Relaxed structures: Imma Zn2SnO4(011) [spinel (111)] on P63/mmc MoTe2(0001)

2 cells of Zn2SnO4(011) on 6 of MoTe2(0001), with [100] along [1-100]; the film is strained by +2.6% and −0.3% in the plane and −0.7% along its normal. The learned potential PET-MAD placed the film on the substrate, for up to three pairs of terminations. DFT then relaxed up to 6 Å on each side of the interface, with the rest of the substrate held and the rest of the film rigid, and the same atoms of each slab alone.

The strained slab of Imma Zn2SnO4(011) [spinel (111)] alone (80 O, 20 Sn and 40 Zn atoms), relaxed in r2SCAN+rVV10:
140
Lattice="0 6.1415 0 -10.6375 0 0 0 0 38.4" pbc="T T F"
O -3.816 0.142 6.689
O -9.134 3.213 6.69
O -1.638 2.884 7.007
O -6.956 5.955 7.007
Zn -2.695 1.35 7.546
Zn -8.012 4.42 7.548
Sn -10.5 2.7 7.985
Sn -5.181 5.77 7.985
Zn -7.855 1.108 8.16
Zn -2.536 4.179 8.16
O -0.847 1.089 9.019
O -6.165 4.159 9.019
O -8.886 2.315 9.182
O -3.388 2.454 9.154
O -3.567 5.385 9.182
O -8.707 5.525 9.154
O -6.123 0.885 9.335
O -0.804 3.956 9.335
Zn -5.209 2.583 9.913
Zn -10.528 5.654 9.913
Sn -1.777 2.362 10.412
Sn -7.096 5.433 10.411
Zn -8.973 2.363 11.113
Zn -3.654 5.434 11.113
O -7.994 0.697 11.714
O -2.689 0.966 11.691
O -0.211 2.356 11.726
O -2.675 3.768 11.714
O -8.008 4.037 11.691
O -5.53 5.427 11.727
O -5.326 2.405 11.871
O -0.007 5.475 11.871
Zn -6.266 0.841 12.956
Zn -0.947 0.841 12.955
Sn -3.607 2.375 12.956
Zn -6.266 3.911 12.955
Zn -0.948 3.912 12.956
Sn -8.925 5.446 12.956
O -1.883 2.373 14.055
O -7.202 5.444 14.055
O -9.834 0.725 14.211
O -4.517 0.957 14.213
O -7.014 2.375 14.184
O -4.515 3.795 14.211
O -9.836 4.028 14.213
O -1.696 5.446 14.184
Zn -8.857 2.369 14.904
Zn -3.539 5.44 14.904
Sn -5.425 2.376 15.468
Sn -0.106 5.446 15.468
Zn -1.988 2.383 16.032
Zn -7.307 5.453 16.032
O -1.011 0.722 16.723
O -6.33 0.954 16.724
O -6.329 3.793 16.723
O -1.012 4.025 16.724
O -3.832 2.377 16.751
O -9.151 5.448 16.751
O -8.963 2.379 16.881
O -3.644 5.449 16.881
Zn -9.899 0.841 17.98
Zn -4.58 0.841 17.979
Sn -7.239 2.375 17.98
Zn -9.898 3.911 17.979
Zn -4.58 3.912 17.98
Sn -1.92 5.446 17.98
O -5.515 2.373 19.079
O -0.197 5.444 19.079
O -2.829 0.725 19.235
O -8.15 0.957 19.236
O -0.009 2.375 19.208
O -8.147 3.795 19.235
O -2.831 4.028 19.236
O -5.328 5.446 19.208
Zn -1.853 2.369 19.927
Zn -7.171 5.44 19.927
Sn -9.057 2.376 20.491
Sn -3.738 5.446 20.491
Zn -5.62 2.383 21.055
Zn -0.302 5.453 21.055
O -4.643 0.722 21.746
O -9.963 0.954 21.748
O -9.962 3.793 21.746
O -4.644 4.025 21.748
O -7.465 2.377 21.774
O -2.146 5.448 21.774
O -1.958 2.379 21.905
O -7.277 5.449 21.905
Zn -8.212 0.841 23.003
Zn -2.894 0.841 23.003
Sn -0.234 2.375 23.003
Zn -8.213 3.912 23.003
Zn -2.893 3.911 23.003
Sn -5.553 5.446 23.003
O -9.148 2.373 24.102
O -3.829 5.444 24.102
O -3.642 2.375 24.232
O -8.961 5.446 24.232
O -6.461 0.725 24.259
O -1.145 0.957 24.26
O -1.143 3.795 24.259
O -6.464 4.028 24.26
Zn -5.485 2.369 24.951
Zn -0.166 5.44 24.951
Sn -2.052 2.376 25.515
Sn -7.371 5.446 25.515
Zn -9.253 2.383 26.079
Zn -3.934 5.453 26.079
O -8.303 0.731 26.775
O -2.985 0.954 26.78
O -0.449 2.362 26.789
O -2.982 3.782 26.755
O -8.298 4.042 26.765
O -5.768 5.462 26.793
O -5.589 2.357 26.927
O -0.263 5.471 26.925
Zn -1.239 0.796 28.004
Zn -6.559 0.888 28.002
Zn -6.529 3.92 27.978
Zn -1.209 3.906 27.97
Sn -3.879 2.375 28.072
Sn -9.194 5.457 28.074
O -2.103 2.347 29.063
O -2.072 5.372 29.147
O -7.418 5.48 29.071
O -7.392 2.447 29.154
O -4.819 3.77 29.245
O -10.135 4.064 29.245
O -10.156 0.646 29.402
O -4.84 1.04 29.393
Zn -9.262 2.369 29.558
Zn -3.942 5.466 29.562
Sn -6.01 2.455 30.674
Sn -0.698 5.363 30.669
Zn -1.516 2.273 30.98
Zn -6.839 5.542 30.985
O -1.528 0.603 31.715
O -6.836 1.068 31.724
O -0.717 3.747 31.71
O -6.038 4.068 31.721
